Relaxed structures: P63/mmc Mg(0001) on P63/mcm Zr5Si3(10-10)

10 cells of Mg(0001) on 2 of Zr5Si3(10-10), with [1-100] along [0001]; the film is strained by +2.0% and +1.7% in the plane and −0.8% along its normal. The learned potential PET-MAD placed the film on the substrate, for up to three pairs of terminations. DFT then relaxed up to 6 Å on each side of the interface, with the rest of the substrate held and the rest of the film rigid, and the same atoms of each slab alone.

The interface (Mg50Si24Zr40), relaxed in r2SCAN+rVV10:
114
Lattice="5.5519 0 0 0 15.9706 0 0 0 38.4" pbc="T T F"
Si 4.166 0.907 6.948
Zr 1.386 1.825 6.95
Zr 4.159 6.162 6.948
Si 1.383 7.08 6.945
Si 4.166 8.893 6.948
Zr 1.386 9.811 6.95
Zr 4.159 14.148 6.948
Si 1.383 15.066 6.945
Zr 4.164 2.984 8.604
Zr 1.388 5.001 8.604
Zr 4.164 10.969 8.604
Zr 1.388 12.987 8.604
Zr 0.001 0 9.221
Zr 2.776 0.001 9.219
Zr 0.001 7.985 9.221
Zr 2.776 7.986 9.219
Si 1.389 2.439 9.543
Si 4.163 5.546 9.543
Si 1.389 10.424 9.543
Si 4.163 13.531 9.543
Si 4.165 1.565 11.1
Si 1.39 6.419 11.099
Si 4.165 9.55 11.1
Si 1.39 14.404 11.099
Zr 0.001 3.993 11.473
Zr 2.776 3.994 11.473
Zr 0.001 11.979 11.473
Zr 2.776 11.979 11.473
Zr 1.388 1.014 12.026
Zr 4.164 6.972 12.026
Zr 1.388 8.999 12.026
Zr 4.164 14.957 12.026
Zr 4.164 2.027 13.782
Si 1.388 3.107 13.782
Si 4.164 4.878 13.782
Zr 1.388 5.958 13.782
Zr 4.164 10.013 13.782
Si 1.388 11.092 13.782
Si 4.164 12.864 13.782
Zr 1.388 13.943 13.782
Zr 1.415 1.008 15.524
Zr 4.136 6.977 15.525
Zr 1.36 8.994 15.526
Zr 4.191 14.963 15.523
Zr 0 3.992 16.088
Zr 2.776 3.992 16.076
Zr 0 11.979 16.077
Zr 2.776 11.979 16.088
Si 4.191 1.536 16.469
Si 1.359 6.448 16.47
Si 4.136 9.523 16.47
Si 1.414 14.435 16.469
Si 1.433 2.441 17.97
Si 4.117 5.543 17.968
Si 1.341 10.428 17.968
Si 4.209 13.53 17.971
Zr 2.852 0.006 18.438
Zr 2.701 7.98 18.436
Zr 5.477 7.991 18.436
Zr 0.077 15.964 18.438
Zr 4.232 2.973 18.863
Zr 1.318 5.008 18.866
Zr 4.094 10.962 18.866
Zr 1.455 12.997 18.863
Mg 1.714 2.035 20.602
Mg 3.834 5.961 20.592
Mg 1.059 10.01 20.592
Mg 4.49 13.936 20.603
Mg 4.459 0.915 21.254
Mg 1.093 7.068 21.251
Mg 3.869 8.903 21.251
Mg 1.683 15.057 21.254
Mg 5.532 3.99 21.534
Mg 2.754 11.982 21.534
Mg 2.764 3.995 23.113
Mg 5.539 11.973 23.112
Mg 2.692 0.82 23.749
Mg 5.468 15.149 23.748
Mg 2.854 7.175 23.754
Mg 0.078 8.794 23.754
Mg 5.536 2.332 23.865
Mg 5.544 5.662 23.863
Mg 2.767 10.307 23.862
Mg 2.759 13.637 23.865
Mg 4.614 0.798 26.329
Mg 1.838 2.395 26.329
Mg 4.614 3.992 26.329
Mg 1.838 5.589 26.329
Mg 4.614 7.186 26.329
Mg 1.838 8.783 26.329
Mg 4.614 10.381 26.329
Mg 1.838 11.978 26.329
Mg 4.614 13.575 26.329
Mg 1.838 15.172 26.329
Mg 2.767 0.795 28.903
Mg 5.543 2.392 28.903
Mg 2.767 3.989 28.903
Mg 5.543 5.586 28.903
Mg 2.767 7.183 28.903
Mg 5.543 8.78 28.903
Mg 2.767 10.377 28.903
Mg 5.543 11.974 28.903
Mg 2.767 13.571 28.903
Mg 5.543 15.168 28.903
Mg 4.615 0.798 31.495
Mg 1.839 2.395 31.495
Mg 4.615 3.992 31.495
Mg 1.839 5.589 31.495
Mg 4.615 7.186 31.495
Mg 1.839 8.783 31.495
Mg 4.615 10.38 31.495
Mg 1.839 11.977 31.495
Mg 4.615 13.574 31.495
Mg 1.839 15.171 31.495

The strained slab of P63/mmc Mg(0001) alone (Mg50), relaxed in r2SCAN+rVV10:
50
Lattice="5.5519 0 0 0 15.9706 0 0 0 24" pbc="T T F"
Mg 4.611 0.799 6.837
Mg 1.836 2.395 6.837
Mg 4.611 3.993 6.836
Mg 1.837 5.587 6.836
Mg 4.612 7.186 6.838
Mg 1.835 8.782 6.841
Mg 4.612 10.381 6.841
Mg 1.836 11.978 6.838
Mg 4.613 13.576 6.838
Mg 1.836 15.172 6.837
Mg 2.766 0.796 9.428
Mg 5.542 2.394 9.428
Mg 2.768 3.991 9.429
Mg 5.545 5.586 9.428
Mg 2.765 7.184 9.429
Mg 5.538 8.78 9.428
Mg 2.762 10.38 9.428
Mg 5.54 11.978 9.428
Mg 2.766 13.574 9.428
Mg 5.543 15.169 9.428
Mg 4.612 0.798 11.998
Mg 1.836 2.395 11.998
Mg 4.612 3.992 11.998
Mg 1.836 5.589 11.998
Mg 4.612 7.187 11.998
Mg 1.836 8.784 11.998
Mg 4.612 10.381 11.998
Mg 1.836 11.978 11.998
Mg 4.612 13.575 11.998
Mg 1.836 15.172 11.998
Mg 2.765 0.795 14.572
Mg 5.541 2.392 14.572
Mg 2.765 3.989 14.572
Mg 5.541 5.586 14.572
Mg 2.765 7.183 14.572
Mg 5.541 8.78 14.572
Mg 2.765 10.377 14.572
Mg 5.541 11.974 14.572
Mg 2.765 13.571 14.572
Mg 5.541 15.168 14.572
Mg 4.613 0.798 17.164
Mg 1.837 2.395 17.164
Mg 4.613 3.992 17.164
Mg 1.837 5.589 17.164
Mg 4.613 7.186 17.164
Mg 1.837 8.783 17.164
Mg 4.613 10.38 17.164
Mg 1.837 11.977 17.164
Mg 4.613 13.574 17.164
Mg 1.837 15.171 17.164

The interface (Mg50Si24Zr40), relaxed in r2SCAN+rVV10:
114
Lattice="5.5519 0 0 0 15.9706 0 0 0 38.4" pbc="T T F"
Si 1.388 2.424 6.881
Si 4.164 5.566 6.886
Si 1.388 10.409 6.881
Si 4.164 13.552 6.886
Zr 0.004 0.004 7.239
Zr 2.769 0.005 7.242
Zr 0.004 7.989 7.239
Zr 2.769 7.991 7.242
Zr 4.163 2.988 7.724
Zr 1.382 5.007 7.718
Zr 4.163 10.973 7.724
Zr 1.382 12.992 7.718
Si 4.164 0.918 9.497
Si 1.386 7.067 9.497
Si 4.164 8.903 9.497
Si 1.386 15.052 9.497
Zr 1.387 1.976 9.557
Zr 4.162 6.011 9.558
Zr 1.387 9.961 9.557
Zr 4.162 13.996 9.558
Zr 4.16 2.982 11.272
Zr 1.387 5.004 11.273
Zr 4.16 10.967 11.272
Zr 1.387 12.989 11.273
Zr 0 0 11.822
Zr 2.776 0 11.822
Zr 0 7.985 11.822
Zr 2.776 7.985 11.822
Si 1.388 2.439 12.207
Si 4.164 5.546 12.207
Si 1.388 10.425 12.207
Si 4.164 13.531 12.207
Si 4.164 1.554 13.741
Si 1.388 6.432 13.741
Si 4.164 9.539 13.741
Si 1.388 14.417 13.741
Zr 0 3.993 14.127
Zr 2.776 3.993 14.127
Zr 0 11.978 14.127
Zr 2.776 11.978 14.127
Zr 1.385 1.007 14.681
Zr 4.161 6.979 14.682
Zr 1.389 9 14.68
Zr 4.165 14.956 14.679
Zr 4.141 2.013 16.41
Si 1.367 3.092 16.422
Si 4.143 4.894 16.422
Zr 1.363 5.974 16.41
Zr 4.186 9.997 16.422
Si 1.42 11.094 16.431
Si 4.198 12.864 16.43
Zr 1.412 13.961 16.421
Zr 1.372 9.014 18.179
Zr 4.148 14.944 18.178
Zr 1.301 1.072 18.268
Zr 4.075 6.918 18.265
Zr 5.504 3.884 18.668
Zr 2.728 4.104 18.668
Zr 0.094 12.005 18.715
Zr 2.869 11.954 18.712
Si 3.99 1.566 19.061
Si 1.211 6.421 19.06
Si 4.156 9.529 19.081
Si 1.382 14.431 19.08
Mg 5.381 8 21.052
Mg 2.254 9.819 21.135
Mg 5.037 14.156 21.136
Mg 2.606 15.968 21.052
Mg 5.454 1.647 21.246
Mg 2.673 6.359 21.246
Mg 2.578 3.046 21.39
Mg 5.348 4.955 21.386
Mg 4.927 11.089 21.455
Mg 2.158 12.881 21.451
Mg 3.403 8.064 23.712
Mg 0.628 15.911 23.712
Mg 3.411 1.545 23.819
Mg 0.595 3.204 23.849
Mg 3.371 4.8 23.85
Mg 0.633 6.456 23.817
Mg 0.56 9.591 23.815
Mg 3.338 14.38 23.814
Mg 3.237 11.21 23.886
Mg 0.463 12.762 23.884
Mg 2.4 0.008 26.362
Mg 5.175 1.605 26.362
Mg 2.4 3.202 26.362
Mg 5.175 4.799 26.362
Mg 2.4 6.396 26.362
Mg 5.175 7.993 26.362
Mg 2.4 9.59 26.362
Mg 5.175 11.187 26.362
Mg 2.4 12.784 26.362
Mg 5.175 14.382 26.362
Mg 0.552 0.005 28.936
Mg 3.328 1.602 28.936
Mg 0.552 3.199 28.936
Mg 3.328 4.796 28.936
Mg 0.552 6.393 28.936
Mg 3.328 7.99 28.936
Mg 0.552 9.587 28.936
Mg 3.328 11.184 28.936
Mg 0.552 12.781 28.936
Mg 3.328 14.378 28.936
Mg 2.4 0.008 31.528
Mg 5.176 1.605 31.528
Mg 2.4 3.202 31.528
Mg 5.176 4.799 31.528
Mg 2.4 6.396 31.528
Mg 5.176 7.993 31.528
Mg 2.4 9.59 31.528
Mg 5.176 11.187 31.528
Mg 2.4 12.784 31.528
Mg 5.176 14.381 31.528

The interface (Mg50Si24Zr40), relaxed in r2SCAN+rVV10:
114
Lattice="5.5519 0 0 0 15.9706 0 0 0 38.4" pbc="T T F"
Zr 4.162 2.934 6.952
Zr 1.386 5.057 6.952
Zr 4.162 10.919 6.952
Zr 1.386 13.042 6.952
Zr 0.003 0.003 7.384
Zr 2.774 0.003 7.381
Zr 0.003 7.988 7.384
Zr 2.774 7.988 7.381
Si 1.391 2.45 7.662
Si 4.166 5.539 7.659
Si 1.391 10.436 7.662
Si 4.166 13.525 7.659
Si 4.165 1.529 9.309
Si 1.39 6.458 9.307
Si 4.165 9.514 9.309
Si 1.39 14.443 9.307
Zr 0 3.994 9.646
Zr 2.776 3.995 9.644
Zr 0 11.979 9.646
Zr 2.776 11.98 9.644
Zr 1.387 1.022 10.225
Zr 4.162 6.963 10.224
Zr 1.387 9.007 10.225
Zr 4.162 14.949 10.224
Zr 4.164 2.027 11.968
Si 1.388 3.107 11.968
Si 4.164 4.878 11.968
Zr 1.388 5.958 11.968
Zr 4.164 10.013 11.968
Si 1.388 11.092 11.968
Si 4.164 12.864 11.968
Zr 1.388 13.943 11.968
Zr 1.388 1.014 13.724
Zr 4.164 6.972 13.724
Zr 1.388 8.999 13.724
Zr 4.164 14.957 13.724
Zr 2.774 3.988 14.271
Zr 5.551 3.988 14.271
Zr 2.775 11.983 14.271
Zr 5.55 11.982 14.271
Si 1.386 6.43 14.647
Si 4.162 9.54 14.647
Si 4.163 1.552 14.657
Si 1.387 14.418 14.656
Si 1.387 2.436 16.203
Si 4.158 5.539 16.185
Si 1.382 10.431 16.185
Si 4.164 13.534 16.203
Zr 0.001 -0.001 16.588
Zr 2.777 0 16.587
Zr 2.766 7.984 16.576
Zr 5.542 7.985 16.576
Zr 4.162 2.982 17.121
Zr 1.382 5 17.099
Zr 4.158 10.969 17.099
Zr 1.386 12.987 17.121
Si 4.167 0.879 18.849
Zr 4.149 6.014 18.845
Si 1.381 7.085 18.836
Si 4.155 8.883 18.836
Zr 1.373 9.954 18.845
Si 1.392 15.089 18.849
Zr 1.396 1.975 18.886
Zr 4.173 13.993 18.886
Mg 1.315 4.831 20.352
Mg 4.087 11.136 20.352
Mg 4.182 2.951 20.498
Mg 1.408 13.015 20.496
Mg 0.02 0.018 21.051
Mg 0.004 7.909 21.08
Mg 2.78 8.058 21.082
Mg 2.796 15.949 21.051
Mg 4.017 5.475 21.784
Mg 1.235 10.492 21.784
Mg 1.443 2.464 22.458
Mg 4.222 13.501 22.457
Mg 1.394 5.552 23.637
Mg 4.17 10.413 23.638
Mg 4.184 0.748 23.774
Mg 1.407 15.215 23.774
Mg 4.24 3.772 23.986
Mg 4.22 7.274 23.989
Mg 1.444 8.691 23.988
Mg 1.468 12.191 23.987
Mg 0.512 0.795 26.405
Mg 3.288 2.392 26.405
Mg 0.512 3.989 26.405
Mg 3.288 5.586 26.405
Mg 0.512 7.183 26.405
Mg 3.288 8.78 26.405
Mg 0.512 10.377 26.405
Mg 3.288 11.974 26.405
Mg 0.512 13.571 26.405
Mg 3.288 15.168 26.405
Mg 4.216 0.792 28.98
Mg 1.44 2.389 28.98
Mg 4.216 3.986 28.98
Mg 1.44 5.583 28.98
Mg 4.216 7.18 28.98
Mg 1.44 8.777 28.98
Mg 4.216 10.374 28.98
Mg 1.44 11.971 28.98
Mg 4.216 13.568 28.98
Mg 1.44 15.165 28.98
Mg 0.512 0.795 31.571
Mg 3.288 2.392 31.571
Mg 0.512 3.989 31.571
Mg 3.288 5.586 31.571
Mg 0.512 7.183 31.571
Mg 3.288 8.78 31.571
Mg 0.512 10.377 31.571
Mg 3.288 11.974 31.571
Mg 0.512 13.571 31.571
Mg 3.288 15.168 31.571
